Relaxed structures: Fm-3m ErAs(100) on F-43m AgI(100)

5 cells of ErAs(100) on 4 of AgI(100), with [031] along [01-1]; the film is strained by +1.5% and +1.5% in the plane and −0.2% along its normal. The learned potential PET-MAD placed the film on the substrate, for up to three pairs of terminations. DFT then relaxed up to 6 Å on each side of the interface, with the rest of the substrate held and the rest of the film rigid, and the same atoms of each slab alone.

The interface (24 Ag, 25 As, 25 Er and 24 I atoms), relaxed in r2SCAN+rVV10:
98
Lattice="0 9.2098 0 -9.2098 0 0 0 0 44.8" pbc="T T F"
I -0.005 2.928 6.74
I -4.61 7.533 6.74
I -4.616 2.31 6.91
I -0.011 6.915 6.91
Ag -0.034 0.338 7.414
Ag -4.639 4.943 7.414
Ag -7.055 2.163 8.395
Ag -2.179 2.174 8.391
Ag -6.784 6.778 8.391
Ag -2.45 6.768 8.395
I -2.315 4.547 10.118
I -6.898 4.552 10.117
I -6.92 9.152 10.118
I -2.293 9.157 10.117
Ag -4.605 0 11.764
Ag 0 0 11.764
Ag -4.605 4.605 11.764
Ag 0 4.605 11.764
I -4.605 2.302 13.392
I 0 2.302 13.392
I -4.605 6.907 13.392
I 0 6.907 13.392
Ag -6.907 2.302 15.02
Ag -2.302 2.302 15.02
Ag -6.907 6.907 15.02
Ag -2.302 6.907 15.02
I -6.907 0 16.648
I -2.302 0 16.648
I -6.907 4.605 16.648
I -2.302 4.605 16.648
Ag -4.605 0 18.276
Ag 0 0 18.276
Ag -4.605 4.605 18.276
Ag 0 4.605 18.276
I -0.13 2.308 19.881
I -9.136 6.903 19.912
I -4.535 6.905 19.873
I -4.667 2.297 20.023
Ag -7.032 2.839 21.536
Ag -2.201 6.348 21.513
Ag -6.84 7.449 21.523
Ag -2.38 1.785 21.716
I -7.917 0.428 23.061
I -6.204 5.176 23.129
I -1.69 4.127 23.193
I -2.796 8.582 23.156
Ag -8.329 3.376 24.045
Ag -5.485 8.271 23.962
As -0.188 6.854 26.331
Er -8.515 0.389 26.422
As -2.038 1.364 26.394
As -7.553 3.138 26.446
As -3.901 5.041 26.409
Er -6.648 5.916 26.435
Er -2.93 7.799 26.426
Er -4.746 2.287 26.544
Er -1.184 4.122 26.457
As -5.715 8.707 26.452
Er -0.203 6.857 29.232
As -8.485 0.406 29.254
Er -2.03 1.331 29.256
As -4.819 2.251 29.282
Er -7.596 3.175 29.281
As -1.127 4.103 29.276
Er -3.886 5.038 29.26
As -6.657 5.931 29.26
As -2.96 7.788 29.261
Er -5.728 8.683 29.282
Er -8.494 0.411 32.114
As -2.047 1.332 32.114
Er -4.81 2.253 32.114
As -7.573 3.174 32.114
Er -1.126 4.095 32.114
As -3.889 5.016 32.114
Er -6.652 5.937 32.114
As -0.205 6.858 32.114
Er -2.968 7.779 32.114
As -5.731 8.7 32.114
As -8.495 0.413 34.994
Er -2.047 1.334 35.027
As -4.812 2.255 34.994
Er -7.573 3.176 35.027
As -1.128 4.096 34.994
Er -3.889 5.018 35.027
As -6.654 5.939 34.994
Er -0.205 6.859 35.027
As -2.97 7.78 34.994
Er -5.731 8.701 35.027
Er -8.496 0.414 37.817
Er -4.812 2.256 37.817
Er -1.128 4.098 37.817
Er -6.654 5.94 37.817
Er -2.97 7.782 37.817
As -2.047 1.335 37.96
As -7.573 3.177 37.96
As -3.889 5.019 37.96
As -0.205 6.861 37.96
As -5.731 8.703 37.96

The strained slab of Fm-3m ErAs(100) alone (25 As and 25 Er atoms), relaxed in r2SCAN+rVV10:
50
Lattice="0 9.2098 0 -9.2098 0 0 0 0 25.6" pbc="T T F"
As -2.057 1.326 7.038
As -7.582 3.168 7.038
As -3.898 5.01 7.038
As -0.215 6.852 7.038
As -5.74 8.694 7.038
Er -8.504 0.405 7.199
Er -4.82 2.247 7.199
Er -1.136 4.089 7.199
Er -6.662 5.931 7.199
Er -2.978 7.773 7.199
Er -2.057 1.326 9.933
Er -7.582 3.168 9.933
Er -3.898 5.01 9.933
Er -0.215 6.852 9.933
Er -5.74 8.694 9.933
As -8.503 0.405 9.964
As -4.819 2.247 9.964
As -1.135 4.089 9.965
As -6.661 5.931 9.965
As -2.978 7.773 9.964
Er -8.503 0.405 12.8
As -2.056 1.326 12.8
Er -4.819 2.247 12.8
As -7.582 3.168 12.8
Er -1.135 4.088 12.8
As -3.898 5.01 12.8
Er -6.661 5.931 12.8
As -0.214 6.851 12.8
Er -2.977 7.772 12.8
As -5.74 8.693 12.8
As -8.505 0.406 15.681
Er -2.056 1.327 15.714
As -4.821 2.248 15.681
Er -7.582 3.169 15.714
As -1.137 4.09 15.681
Er -3.898 5.011 15.714
As -6.663 5.932 15.681
Er -0.214 6.853 15.714
As -2.979 7.774 15.681
Er -5.74 8.695 15.714
Er -8.505 0.408 18.503
Er -4.821 2.25 18.503
Er -1.137 4.092 18.503
Er -6.663 5.934 18.503
Er -2.979 7.776 18.503
As -2.056 1.329 18.647
As -7.582 3.171 18.647
As -3.898 5.013 18.647
As -0.214 6.855 18.647
As -5.74 8.697 18.647

The interface (24 Ag, 25 As, 25 Er and 24 I atoms), relaxed in r2SCAN+rVV10:
98
Lattice="0 9.2098 0 -9.2098 0 0 0 0 48" pbc="T T F"
I -4.606 2.317 6.589
I -0.002 6.922 6.589
Ag -6.093 2.304 8.838
Ag -3.118 2.318 8.838
Ag -7.723 6.923 8.838
Ag -1.488 6.909 8.838
I -2.306 0.01 10.239
I -6.911 4.615 10.239
I -6.908 0.013 10.255
I -2.303 4.618 10.255
Ag -0.009 0.016 11.921
Ag -9.203 4.588 11.922
Ag -4.614 4.621 11.921
Ag -4.598 9.193 11.922
I -4.605 2.302 13.546
I 0 2.302 13.546
I -4.605 6.907 13.546
I 0 6.907 13.546
Ag -6.907 2.302 15.174
Ag -2.302 2.302 15.174
Ag -6.907 6.907 15.174
Ag -2.302 6.907 15.174
I -6.907 0 16.802
I -2.302 0 16.802
I -6.907 4.605 16.802
I -2.302 4.605 16.802
Ag -4.605 0 18.43
Ag 0 0 18.43
Ag -4.605 4.605 18.43
Ag 0 4.605 18.43
I -4.605 2.302 20.058
I 0 2.302 20.058
I -4.605 6.907 20.058
I 0 6.907 20.058
Ag -6.905 2.299 21.68
Ag -2.311 2.333 21.737
Ag -6.914 6.664 21.658
Ag -2.296 6.892 21.739
I -6.968 9.099 23.068
I -6.82 4.503 23.352
I -2.358 0.001 23.488
I -2.228 4.603 23.565
Ag -9.201 0.658 24.768
Ag -4.713 8.464 24.765
Ag -9.181 3.589 24.855
Ag -4.486 5.538 24.888
I -7.673 2.046 26.54
I -6.121 6.957 26.547
As -5.049 0.817 29.641
As -8.749 8.166 29.64
As -1.393 2.655 29.65
As -6.898 4.492 29.68
As -3.194 6.327 29.651
Er -7.836 1.731 29.768
Er -4.136 3.569 29.833
Er -0.452 5.413 29.833
Er -5.962 7.252 29.769
Er -2.294 9.096 29.824
Er -5.066 0.803 32.546
Er -8.732 8.178 32.546
As -7.822 1.726 32.574
Er -1.369 2.647 32.552
As -4.136 3.569 32.59
Er -6.899 4.49 32.555
As -0.452 5.411 32.589
Er -3.219 6.334 32.553
As -5.975 7.255 32.575
As -2.294 9.095 32.583
As -5.057 0.806 35.416
Er -7.82 1.727 35.416
As -1.373 2.648 35.416
Er -4.136 3.569 35.416
As -6.899 4.49 35.416
Er -0.452 5.411 35.416
As -3.215 6.332 35.416
Er -5.978 7.253 35.416
As -8.741 8.174 35.416
Er -2.294 9.095 35.416
Er -5.057 0.808 38.33
As -7.821 1.728 38.297
Er -1.373 2.65 38.33
As -4.137 3.571 38.297
Er -6.899 4.492 38.33
As -0.453 5.412 38.297
Er -3.215 6.333 38.33
As -5.979 7.254 38.297
Er -8.741 8.175 38.33
As -2.295 9.096 38.297
Er -7.822 1.73 41.119
Er -4.138 3.572 41.119
Er -0.454 5.414 41.119
Er -5.98 7.256 41.119
Er -2.296 9.098 41.119
As -5.056 0.809 41.263
As -1.372 2.651 41.263
As -6.898 4.493 41.263
As -3.214 6.335 41.263
As -8.74 8.177 41.263
